Relaxed point defects in Cu3AuSn (P213)

Each is one defect in a periodic cell, named by the atoms that it adds and removes. Nearby atoms may have rearranged, and its site needn't be the most stable one. Unless it was free, the lattice is the bulk crystal's, which may come from another functional.

One Cu vacancy (Au12Cu35Sn12), relaxed in r2SCAN:
59
Lattice="6.7912 0 -6.7912 0 -6.7912 6.7912 -13.5824 -13.5824 6.7912" pbc="T T T"
Sn 5.002 -1.654 -5.192
Au 3.526 -3.292 -3.306
Cu 2.566 -5.742 -2.634
Sn 5.144 -5.118 -1.761
Sn 1.745 -1.656 -1.708
Cu 0.717 -5.956 -0.957
Cu -4.374 -10.857 -0.836
Cu 2.354 -4.068 -0.776
Cu -2.558 -9.119 -0.666
Au 3.299 -6.652 -0.099
Au -0.138 -3.494 0.115
Au -0.183 -10.274 0.166
Cu 0.775 -7.801 0.75
Cu -1.058 -6.097 0.834
Cu -2.687 -10.993 1.024
Cu -2.718 -4.232 0.984
Sn -5.084 -11.856 1.664
Sn 1.678 -5.135 1.727
Sn -1.794 -8.492 1.784
Cu -4.082 -14.339 2.265
Cu -4.186 -7.551 2.415
Cu 2.621 -7.611 2.425
Cu -7.594 -11.184 2.633
Cu -5.81 -9.442 2.582
Cu 0.96 -9.446 2.63
Cu -0.816 -4.34 2.624
Cu -0.863 -11.163 2.735
Au -6.652 -13.772 3.151
Au -6.733 -6.897 3.306
Au 0.044 -6.887 3.311
Au -3.384 -10.171 3.573
Cu -4.287 -12.65 4.141
Cu -9.142 -14.34 4.161
Cu -2.421 -14.347 4.173
Cu -2.478 -7.542 4.241
Cu -7.427 -16.155 4.382
Cu -7.504 -9.416 4.439
Cu -0.742 -9.352 4.453
Sn -5.021 -15.22 5.023
Sn -8.032 -12.088 5.049
Sn -1.72 -11.948 5.117
Sn -5.13 -8.461 5.121
Cu -9.342 -16.006 6.034
Cu -4.552 -10.937 6.019
Cu -2.659 -9.247 6.039
Au -10.13 -13.375 6.59
Au -3.611 -13.424 6.709
Au -6.896 -17.067 6.865
Cu -7.775 -19.619 7.546
Cu -12.774 -14.622 7.451
Cu -5.949 -14.607 7.452
Cu -7.732 -12.825 7.669
Cu -9.505 -17.779 7.831
Sn -8.495 -15.289 8.46
Sn -5.131 -11.842 8.55
Cu -12.454 -16.287 9.333
Au -9.958 -16.967 10.418
Cu -10.91 -19.36 10.917
Cu -12.784 -19.533 12.574

One Au vacancy (Au11Cu36Sn12), relaxed in r2SCAN:
59
Lattice="6.7912 0 -6.7912 0 -6.7912 6.7912 -13.5824 -13.5824 6.7912" pbc="T T T"
Sn 5.548 -1.099 -5.963
Cu 5.537 -2.207 -3.519
Cu 2.955 -1.83 -3.024
Au 0.347 -6.787 -2.903
Au 4.074 -4.198 -2.824
Cu -1.684 -8.282 -1.87
Cu 1.813 -4.785 -1.633
Sn 0.647 -2.477 -1.336
Cu 3.261 -2.894 -0.631
Cu -0.334 -5.279 -0.457
Cu 1.325 -6.983 -0.406
Au 4.094 -5.754 -0.332
Cu -3.179 -9.19 -0.029
Au -0.777 -10.296 0.064
Sn -1.011 -7.588 0.745
Cu -2.702 -5.36 0.749
Sn -4.922 -12.479 1.222
Cu 1.318 -9.111 1.188
Sn 1.773 -4.738 1.184
Cu -5.103 -9.771 1.482
Cu 3.704 -9.766 1.575
Cu -3.725 -7.465 1.699
Cu 2.899 -7.207 1.697
Cu -2.852 -10.904 1.849
Cu -0.804 -4.162 1.851
Cu -0.689 -9.951 2.792
Cu -1.808 -6.349 2.859
Au 0.574 -7.622 3.215
Cu -3.784 -14.603 3.381
Au -6.264 -13.827 3.356
Sn -3.689 -9.273 3.692
Sn -2.238 -12.459 4.009
Cu -5.172 -11.522 4.008
Cu -7.644 -11.072 4.306
Cu -3.837 -6.756 4.252
Sn -8.818 -13.568 4.441
Sn -0.099 -5.147 4.598
Cu -1.612 -7.841 4.798
Cu -5.976 -9.187 5.088
Sn -5.713 -15.904 5.666
Au -2.032 -10.344 5.776
Cu -11.086 -14.032 5.89
Au -4.151 -13.54 5.854
Cu -6.66 -12.63 5.947
Cu -3.672 -8.455 6.278
Cu -9.567 -11.96 6.404
Cu -4.705 -10.913 6.414
Au -8.759 -14.422 7.228
Au -7.288 -17.835 7.272
Cu -6.074 -14.2 7.79
Cu -12.088 -15.137 7.928
Cu -7.616 -12.341 8.457
Cu -10.018 -16.384 8.57
Sn -5.029 -11.696 9.029
Cu -9.138 -18.681 9.08
Sn -7.516 -15.895 9.317
Cu -12.431 -16.63 9.903
Cu -11.188 -19.375 10.54
Au -10.131 -17.083 11.163

One Sn vacancy (Au12Cu36Sn11), relaxed in r2SCAN:
59
Lattice="6.7912 0 -6.7912 0 -6.7912 6.7912 -13.5824 -13.5824 6.7912" pbc="T T T"
Sn 5.175 -1.826 -5.018
Au 3.341 -3.178 -3.268
Cu 2.527 -5.75 -2.764
Sn 4.967 -4.983 -1.728
Sn 1.577 -1.725 -1.385
Cu 0.672 -5.976 -1.055
Cu -2.498 -9.315 -0.794
Cu 2.418 -4.175 -0.776
Cu -4.37 -10.99 -0.566
Au 3.23 -6.703 -0.139
Au -0.088 -3.665 0.148
Cu 0.892 -7.852 0.645
Cu -1.031 -6.193 0.873
Cu -2.692 -4.285 1.086
Cu -5.519 -12.393 1.172
Sn -1.609 -8.657 1.637
Cu -3.174 -11.717 1.694
Cu -5.043 -9.983 1.816
Sn 1.862 -5.022 1.775
Cu -4.166 -14.123 2.341
Cu -4.096 -7.672 2.425
Cu 2.72 -7.599 2.358
Cu -7.247 -11.231 2.511
Cu 0.982 -9.494 2.525
Cu -0.896 -11.158 2.648
Cu -0.699 -4.501 2.688
Au -6.651 -13.739 3.207
Au 0.226 -6.979 3.22
Cu -4.892 -11.879 3.553
Au -3.16 -9.929 3.635
Cu -7.535 -9.315 4.113
Cu -9.176 -14.283 4.203
Cu -2.506 -14.266 4.236
Cu -2.287 -7.422 4.241
Cu -7.537 -16.173 4.32
Cu -0.664 -9.364 4.457
Sn -8.391 -11.849 4.858
Sn -5.139 -8.452 4.956
Sn -5.143 -15.391 5.165
Sn -1.798 -11.912 5.165
Cu -5.961 -12.836 5.694
Cu -4.294 -10.966 5.896
Cu -9.394 -15.989 6.024
Cu -2.514 -9.127 6.167
Au -10.262 -13.469 6.591
Au -6.817 -10.298 6.622
Au -3.5 -13.643 6.722
Au -6.903 -17.097 6.826
Cu -7.89 -19.791 7.53
Cu -7.806 -12.701 7.474
Cu -6.012 -14.596 7.601
Cu -9.328 -17.742 7.832
Sn -8.564 -15.138 8.381
Sn -5.169 -11.916 8.382
Cu -12.581 -16.164 9.278
Au -6.807 -13.628 10.047
Au -10.122 -16.722 10.232
Cu -10.948 -19.305 10.961
Cu -12.969 -19.541 12.411

One interstitial H atom (Au8Cu24HSn8), relaxed in r2SCAN with the lattice free:
41
Lattice="6.8725 6.8725 -0.1417 0 6.7308 6.7308 6.7309 -6.7308 0" pbc="T T T"
Au 6.798 3.434 -0.081
Au 6.591 -3.504 0.126
Cu 7.544 -0.975 0.604
Cu 7.671 5.88 0.608
Cu 5.826 0.788 0.702
Cu 12.563 0.813 0.654
Cu 4.152 2.65 0.891
Cu 10.908 2.698 0.885
Sn 1.746 1.68 1.65
Sn 8.479 1.729 1.573
Sn 5.144 5.114 1.623
Sn 5.067 -1.618 1.672
H 4.859 1.494 1.858
Cu 9.514 6.011 2.231
Cu 9.438 -0.769 2.265
Cu 7.717 -2.624 2.496
Cu 12.794 2.468 2.54
Cu 7.807 4.161 2.464
Cu 6.015 2.462 2.565
Au 6.943 6.758 3.127
Au 6.943 -0.1 3.275
Au 10.321 3.579 3.326
Au 3.442 3.579 3.452
Cu 9.375 7.853 3.934
Cu 9.326 1.087 4.01
Cu 4.452 6.074 4.122
Cu 11.217 6.149 4.072
Cu 12.84 4.307 4.204
Cu 6.113 4.179 4.328
Sn 8.508 5.144 4.94
Sn 5.045 1.703 4.971
Sn 5.094 8.51 4.969
Sn 1.631 4.997 5.086
Cu 7.525 7.619 5.641
Cu 7.471 0.856 5.731
Cu 9.244 9.476 5.777
Cu 9.12 2.749 5.904
Cu 10.983 4.443 5.923
Cu 4.221 4.352 5.977
Au 3.265 6.808 6.505
Au 10.122 6.956 6.505
